Relaxed structures from a DFT study of CHOH adsorbed on Co/Si-terminated CoSi(100)

They can include metastable forms and reference structures, such as a clean host or a free molecule. Learned potentials proposed many of the starting structures, and made any amorphous part.

A slab (CCo48H2OSi48), relaxed in rev-vdW-DF2 with the first 48 atoms held:
100
Lattice="12.4992 0 0 -3.1248 9.3744 0 0 0 22.5" pbc="T T F"
Co 0 2.219 6
Co 6.25 2.219 6
Co 3.125 5.344 6
Co 9.374 5.344 6
Co 0 8.469 6
Co 6.25 8.469 6
Si 0.983 0 6.055
Si 7.232 0 6.055
Si 4.107 3.125 6.055
Si 10.357 3.125 6.055
Si 0.983 6.25 6.055
Si 7.232 6.25 6.055
Si 4.687 0.58 6.874
Si 10.937 0.58 6.874
Co 2.468 1.562 6.929
Co 8.718 1.562 6.929
Si 1.562 3.704 6.874
Si 7.812 3.704 6.874
Co -0.657 4.687 6.929
Co 5.593 4.687 6.929
Si -1.562 6.829 6.874
Si 4.687 6.829 6.874
Co 2.468 7.812 6.929
Co 8.718 7.812 6.929
Co 4.687 2.468 8.21
Co 10.937 2.468 8.21
Co 1.562 5.593 8.21
Co 7.812 5.593 8.21
Co -1.562 8.718 8.21
Co 4.687 8.718 8.21
Si 0.58 1.562 8.264
Si 6.829 1.562 8.264
Si 3.704 4.687 8.264
Si 9.954 4.687 8.264
Si 0.58 7.812 8.264
Si 6.829 7.812 8.264
Co 5.344 0 9.139
Co 11.594 0 9.139
Si 3.125 0.983 9.084
Si 9.374 0.983 9.084
Co 2.219 3.125 9.139
Co 8.469 3.125 9.139
Si 0 4.107 9.084
Si 6.25 4.107 9.084
Co -0.906 6.25 9.139
Co 5.344 6.25 9.139
Si 3.125 7.232 9.084
Si 9.374 7.232 9.084
Co 0.013 2.217 10.425
Co 6.262 2.214 10.428
Co 3.138 5.343 10.426
Co 9.386 5.356 10.43
Co 0.012 8.463 10.425
Co 6.263 8.466 10.418
Si 0.984 0.001 10.491
Si 4.108 3.124 10.492
Si 10.358 3.128 10.485
Si 0.985 6.25 10.495
Si 7.233 6.255 10.501
Si 4.109 9.366 10.496
Si 4.692 0.567 11.305
Si 10.954 0.575 11.303
Co 2.487 1.537 11.305
Co 8.732 1.535 11.3
Si 1.57 3.696 11.302
Si 7.818 3.692 11.305
Co -0.643 4.66 11.311
Co 5.611 4.659 11.312
Si -1.554 6.818 11.307
Si 4.699 6.82 11.305
Co 2.494 7.786 11.316
Co 8.716 7.819 11.349
Co 4.73 2.487 12.608
Co 10.974 2.478 12.602
Co 1.608 5.614 12.611
Co 7.862 5.601 12.616
Co -1.522 8.732 12.604
Co 4.757 8.739 12.628
Si 0.609 1.534 12.823
Si 6.85 1.547 12.835
Si 0.608 7.795 12.84
Si 3.733 4.668 12.85
Si 9.989 4.662 12.85
Si 6.883 7.779 12.888
Si 9.455 0.938 13.429
Co 2.203 3.07 13.404
Co 8.469 3.059 13.416
Co -0.909 6.194 13.41
Co 5.342 6.195 13.403
Co 2.211 9.32 13.41
Si 3.214 0.947 13.472
Si 0.095 4.063 13.47
Si 6.345 4.062 13.475
Si 3.228 7.193 13.476
Si 9.479 7.173 13.489
Co 8.518 9.28 13.565
H 11.394 2.174 15.216
C 11.675 0.304 15.328
O 11.553 1.481 15.916
H 8.703 8.929 16.126

A slab (CCo48H2OSi48), relaxed in rev-vdW-DF2 with the first 48 atoms held:
100
Lattice="12.4992 0 0 -3.1248 9.3744 0 0 0 22.5" pbc="T T F"
Co 0 2.219 6
Co 6.25 2.219 6
Co 3.125 5.344 6
Co 9.374 5.344 6
Co 0 8.469 6
Co 6.25 8.469 6
Si 0.983 0 6.055
Si 7.232 0 6.055
Si 4.107 3.125 6.055
Si 10.357 3.125 6.055
Si 0.983 6.25 6.055
Si 7.232 6.25 6.055
Si 4.687 0.58 6.874
Si 10.937 0.58 6.874
Co 2.468 1.562 6.929
Co 8.718 1.562 6.929
Si 1.562 3.704 6.874
Si 7.812 3.704 6.874
Co -0.657 4.687 6.929
Co 5.593 4.687 6.929
Si -1.562 6.829 6.874
Si 4.687 6.829 6.874
Co 2.468 7.812 6.929
Co 8.718 7.812 6.929
Co 4.687 2.468 8.21
Co 10.937 2.468 8.21
Co 1.562 5.593 8.21
Co 7.812 5.593 8.21
Co -1.562 8.718 8.21
Co 4.687 8.718 8.21
Si 0.58 1.562 8.264
Si 6.829 1.562 8.264
Si 3.704 4.687 8.264
Si 9.954 4.687 8.264
Si 0.58 7.812 8.264
Si 6.829 7.812 8.264
Co 5.344 0 9.139
Co 11.594 0 9.139
Si 3.125 0.983 9.084
Si 9.374 0.983 9.084
Co 2.219 3.125 9.139
Co 8.469 3.125 9.139
Si 0 4.107 9.084
Si 6.25 4.107 9.084
Co -0.906 6.25 9.139
Co 5.344 6.25 9.139
Si 3.125 7.232 9.084
Si 9.374 7.232 9.084
Co 0.009 2.211 10.422
Co 6.259 2.217 10.427
Co 3.138 5.34 10.424
Co 9.396 5.352 10.427
Co 0.016 8.463 10.417
Co 6.262 8.469 10.427
Si 7.231 0.003 10.491
Si 4.108 3.123 10.496
Si 10.357 3.126 10.484
Si 0.985 6.247 10.492
Si 7.241 6.261 10.497
Si -2.146 9.363 10.501
Si 4.693 0.567 11.303
Si 10.934 0.575 11.318
Co 2.486 1.525 11.308
Co 8.726 1.551 11.305
Si 1.574 3.691 11.296
Si 7.814 3.704 11.301
Co -0.636 4.652 11.306
Co 5.61 4.665 11.307
Si -1.54 6.82 11.295
Si 4.691 6.82 11.299
Co 2.485 7.785 11.31
Co 8.736 7.81 11.375
Co 4.729 2.486 12.615
Co 10.975 2.493 12.6
Co 1.617 5.607 12.605
Co 7.862 5.616 12.604
Co -1.515 8.711 12.615
Co 4.728 8.747 12.604
Si 0.601 1.546 12.795
Si 6.855 1.552 12.842
Si 9.985 4.667 12.839
Si 0.614 7.793 12.845
Si 6.845 7.82 12.803
Si 3.741 4.669 12.854
Co 2.215 3.061 13.396
Co 8.445 3.093 13.418
Co -0.873 6.176 13.386
Co 5.341 6.206 13.399
Co 2.216 9.319 13.404
Co 11.511 0.039 13.527
Si 3.211 0.925 13.468
Si 9.419 0.991 13.482
Si 0.108 4.05 13.456
Si 6.338 4.089 13.468
Si 9.503 7.104 13.544
Si 3.229 7.194 13.471
C 8.65 8.027 14.933
H -2.309 9.187 15.192
H 7.794 7.681 15.524
O 9.286 9.078 15.588

A slab (CCo48H2OSi48), relaxed in rev-vdW-DF2 with the first 48 atoms held:
100
Lattice="12.4992 0 0 -3.1248 9.3744 0 0 0 22.5" pbc="T T F"
Co 0 2.219 6
Co 6.25 2.219 6
Co 3.125 5.344 6
Co 9.374 5.344 6
Co 0 8.469 6
Co 6.25 8.469 6
Si 0.983 0 6.055
Si 7.232 0 6.055
Si 4.107 3.125 6.055
Si 10.357 3.125 6.055
Si 0.983 6.25 6.055
Si 7.232 6.25 6.055
Si 4.687 0.58 6.874
Si 10.937 0.58 6.874
Co 2.468 1.562 6.929
Co 8.718 1.562 6.929
Si 1.562 3.704 6.874
Si 7.812 3.704 6.874
Co -0.657 4.687 6.929
Co 5.593 4.687 6.929
Si -1.562 6.829 6.874
Si 4.687 6.829 6.874
Co 2.468 7.812 6.929
Co 8.718 7.812 6.929
Co 4.687 2.468 8.21
Co 10.937 2.468 8.21
Co 1.562 5.593 8.21
Co 7.812 5.593 8.21
Co -1.562 8.718 8.21
Co 4.687 8.718 8.21
Si 0.58 1.562 8.264
Si 6.829 1.562 8.264
Si 3.704 4.687 8.264
Si 9.954 4.687 8.264
Si 0.58 7.812 8.264
Si 6.829 7.812 8.264
Co 5.344 0 9.139
Co 11.594 0 9.139
Si 3.125 0.983 9.084
Si 9.374 0.983 9.084
Co 2.219 3.125 9.139
Co 8.469 3.125 9.139
Si 0 4.107 9.084
Si 6.25 4.107 9.084
Co -0.906 6.25 9.139
Co 5.344 6.25 9.139
Si 3.125 7.232 9.084
Si 9.374 7.232 9.084
Co 0.012 2.215 10.429
Co 6.263 2.216 10.422
Co 9.387 5.341 10.428
Co 3.136 5.354 10.432
Co 0.007 8.462 10.42
Co 6.264 8.464 10.424
Si 7.234 0 10.486
Si 4.108 3.128 10.485
Si 10.358 3.124 10.494
Si 7.234 6.249 10.495
Si 0.984 6.252 10.501
Si -2.142 9.368 10.498
Si 4.693 0.571 11.293
Si 10.943 0.569 11.306
Co 2.481 1.537 11.304
Co 8.738 1.537 11.306
Si 1.568 3.696 11.307
Si 7.819 3.693 11.307
Co -0.639 4.66 11.316
Co 5.609 4.66 11.309
Si -1.553 6.82 11.307
Si 4.697 6.818 11.304
Co 2.469 7.818 11.345
Co 8.741 7.786 11.316
Co 4.725 2.466 12.592
Co 10.976 2.488 12.614
Co 1.612 5.611 12.624
Co 7.853 5.609 12.613
Co -1.497 8.743 12.63
Co 4.733 8.734 12.596
Si 0.601 1.549 12.84
Si 6.853 1.532 12.787
Si 3.744 4.657 12.847
Si 9.973 4.66 12.845
Si 6.858 7.796 12.843
Si 0.62 7.782 12.864
Co 2.218 3.067 13.417
Co 8.434 3.059 13.43
Co -0.915 6.194 13.409
Co 5.338 6.198 13.411
Co 8.462 9.321 13.412
Si 9.463 0.943 13.479
Si 3.205 0.954 13.455
Si 0.096 4.066 13.478
Si 6.333 4.066 13.477
Si 3.233 7.18 13.483
Si 9.474 7.194 13.476
Co 2.253 9.283 13.563
C 5.466 0.098 15.355
H 6.925 1.318 15.447
O 6.299 0.844 16.057
H 1.668 8.971 16.074

A slab (CCo48H2OSi48), relaxed in rev-vdW-DF2 with the first 48 atoms held:
100
Lattice="12.4992 0 0 -3.1248 9.3744 0 0 0 22.5" pbc="T T F"
Co 0 2.219 6
Co 6.25 2.219 6
Co 3.125 5.344 6
Co 9.374 5.344 6
Co 0 8.469 6
Co 6.25 8.469 6
Si 0.983 0 6.055
Si 7.232 0 6.055
Si 4.107 3.125 6.055
Si 10.357 3.125 6.055
Si 0.983 6.25 6.055
Si 7.232 6.25 6.055
Si 4.687 0.58 6.874
Si 10.937 0.58 6.874
Co 2.468 1.562 6.929
Co 8.718 1.562 6.929
Si 1.562 3.704 6.874
Si 7.812 3.704 6.874
Co -0.657 4.687 6.929
Co 5.593 4.687 6.929
Si -1.562 6.829 6.874
Si 4.687 6.829 6.874
Co 2.468 7.812 6.929
Co 8.718 7.812 6.929
Co 4.687 2.468 8.21
Co 10.937 2.468 8.21
Co 1.562 5.593 8.21
Co 7.812 5.593 8.21
Co -1.562 8.718 8.21
Co 4.687 8.718 8.21
Si 0.58 1.562 8.264
Si 6.829 1.562 8.264
Si 3.704 4.687 8.264
Si 9.954 4.687 8.264
Si 0.58 7.812 8.264
Si 6.829 7.812 8.264
Co 5.344 0 9.139
Co 11.594 0 9.139
Si 3.125 0.983 9.084
Si 9.374 0.983 9.084
Co 2.219 3.125 9.139
Co 8.469 3.125 9.139
Si 0 4.107 9.084
Si 6.25 4.107 9.084
Co -0.906 6.25 9.139
Co 5.344 6.25 9.139
Si 3.125 7.232 9.084
Si 9.374 7.232 9.084
Co 0.012 2.217 10.428
Co 6.261 2.224 10.43
Co 3.133 5.337 10.423
Co 9.386 5.339 10.427
Co 0.011 8.467 10.429
Co 6.264 8.466 10.422
Si 0.982 0 10.494
Si 4.11 3.122 10.495
Si 10.359 3.124 10.496
Si 0.981 6.245 10.496
Si 7.234 6.252 10.49
Si 4.11 9.373 10.488
Si 4.692 0.573 11.308
Si 10.941 0.566 11.306
Co 2.486 1.538 11.315
Co 8.733 1.532 11.312
Si 1.568 3.696 11.306
Si 7.824 3.695 11.301
Co -0.633 4.661 11.318
Co 5.601 4.688 11.328
Si -1.558 6.818 11.305
Si 4.7 6.822 11.293
Co 2.479 7.79 11.299
Co 8.733 7.785 11.313
Co 4.736 2.49 12.623
Co 10.981 2.486 12.612
Co 1.623 5.625 12.63
Co 7.847 5.614 12.608
Co -1.523 8.74 12.611
Co 4.728 8.703 12.602
Si 0.605 1.544 12.847
Si 6.871 1.526 12.845
Si 3.733 4.651 12.806
Si 9.98 4.672 12.845
Si 0.598 7.805 12.838
Si 6.844 7.764 12.84
Co 2.216 3.08 13.414
Co 8.465 3.069 13.404
Co -0.914 6.197 13.41
Si 3.188 7.211 13.447
Co 2.212 9.322 13.421
Co 8.446 9.316 13.412
Si 3.218 0.949 13.483
Si 9.463 0.937 13.474
Si 6.361 4.038 13.469
Si 0.102 4.071 13.481
Si 9.467 7.194 13.476
Co 5.326 6.112 13.588
C 5.135 6.011 15.372
H 3.775 4.697 15.571
H 5.747 6.648 16.042
O 4.336 5.285 16.139

A slab (CCo48H2OSi48), relaxed in rev-vdW-DF2 with the first 48 atoms held:
100
Lattice="12.4992 0 0 -3.1248 9.3744 0 0 0 22.5" pbc="T T F"
Co 0 2.219 6
Co 6.25 2.219 6
Co 3.125 5.344 6
Co 9.374 5.344 6
Co 0 8.469 6
Co 6.25 8.469 6
Si 0.983 0 6.055
Si 7.232 0 6.055
Si 4.107 3.125 6.055
Si 10.357 3.125 6.055
Si 0.983 6.25 6.055
Si 7.232 6.25 6.055
Si 4.687 0.58 6.874
Si 10.937 0.58 6.874
Co 2.468 1.562 6.929
Co 8.718 1.562 6.929
Si 1.562 3.704 6.874
Si 7.812 3.704 6.874
Co -0.657 4.687 6.929
Co 5.593 4.687 6.929
Si -1.562 6.829 6.874
Si 4.687 6.829 6.874
Co 2.468 7.812 6.929
Co 8.718 7.812 6.929
Co 4.687 2.468 8.21
Co 10.937 2.468 8.21
Co 1.562 5.593 8.21
Co 7.812 5.593 8.21
Co -1.562 8.718 8.21
Co 4.687 8.718 8.21
Si 0.58 1.562 8.264
Si 6.829 1.562 8.264
Si 3.704 4.687 8.264
Si 9.954 4.687 8.264
Si 0.58 7.812 8.264
Si 6.829 7.812 8.264
Co 5.344 0 9.139
Co 11.594 0 9.139
Si 3.125 0.983 9.084
Si 9.374 0.983 9.084
Co 2.219 3.125 9.139
Co 8.469 3.125 9.139
Si 0 4.107 9.084
Si 6.25 4.107 9.084
Co -0.906 6.25 9.139
Co 5.344 6.25 9.139
Si 3.125 7.232 9.084
Si 9.374 7.232 9.084
Co 0.011 2.217 10.425
Co 6.264 2.216 10.418
Co 3.135 5.339 10.421
Co 9.385 5.343 10.427
Co 0.02 8.477 10.427
Co 6.262 8.466 10.424
Si 0.991 0.004 10.494
Si 4.105 3.118 10.497
Si 10.355 3.13 10.49
Si 7.232 6.248 10.496
Si 0.982 6.251 10.489
Si 4.109 9.373 10.492
Si 4.705 0.571 11.301
Si 10.938 0.569 11.298
Co 8.732 1.535 11.311
Si 1.563 3.702 11.298
Si 7.817 3.694 11.303
Co -0.644 4.673 11.307
Co 5.607 4.656 11.31
Si -1.559 6.827 11.305
Si 4.697 6.816 11.299
Co 2.487 7.781 11.308
Co 8.735 7.788 11.307
Co 2.485 1.555 11.367
Co 4.72 2.472 12.605
Co 10.973 2.499 12.6
Co 1.606 5.6 12.602
Co 7.858 5.613 12.615
Co -1.512 8.742 12.608
Co 4.744 8.733 12.605
Si 6.855 1.546 12.844
Si 0.585 1.569 12.764
Si 3.73 4.652 12.839
Si 9.983 4.676 12.847
Si 0.61 7.797 12.837
Si 6.868 7.797 12.85
Co 8.462 3.073 13.405
Co -0.92 6.21 13.417
Co 5.341 6.191 13.399
Co 2.249 9.301 13.392
Co 8.472 9.334 13.399
Si 9.48 0.946 13.473
Co 2.152 3.134 13.526
Si 0.061 4.097 13.492
Si 6.339 4.055 13.464
Si 3.23 7.179 13.459
Si 9.468 7.216 13.476
Si 3.249 0.89 13.567
C 2.467 1.756 15.039
H 0.9 0.658 15.279
H 3.134 2.361 15.677
O 1.434 1.3 15.811
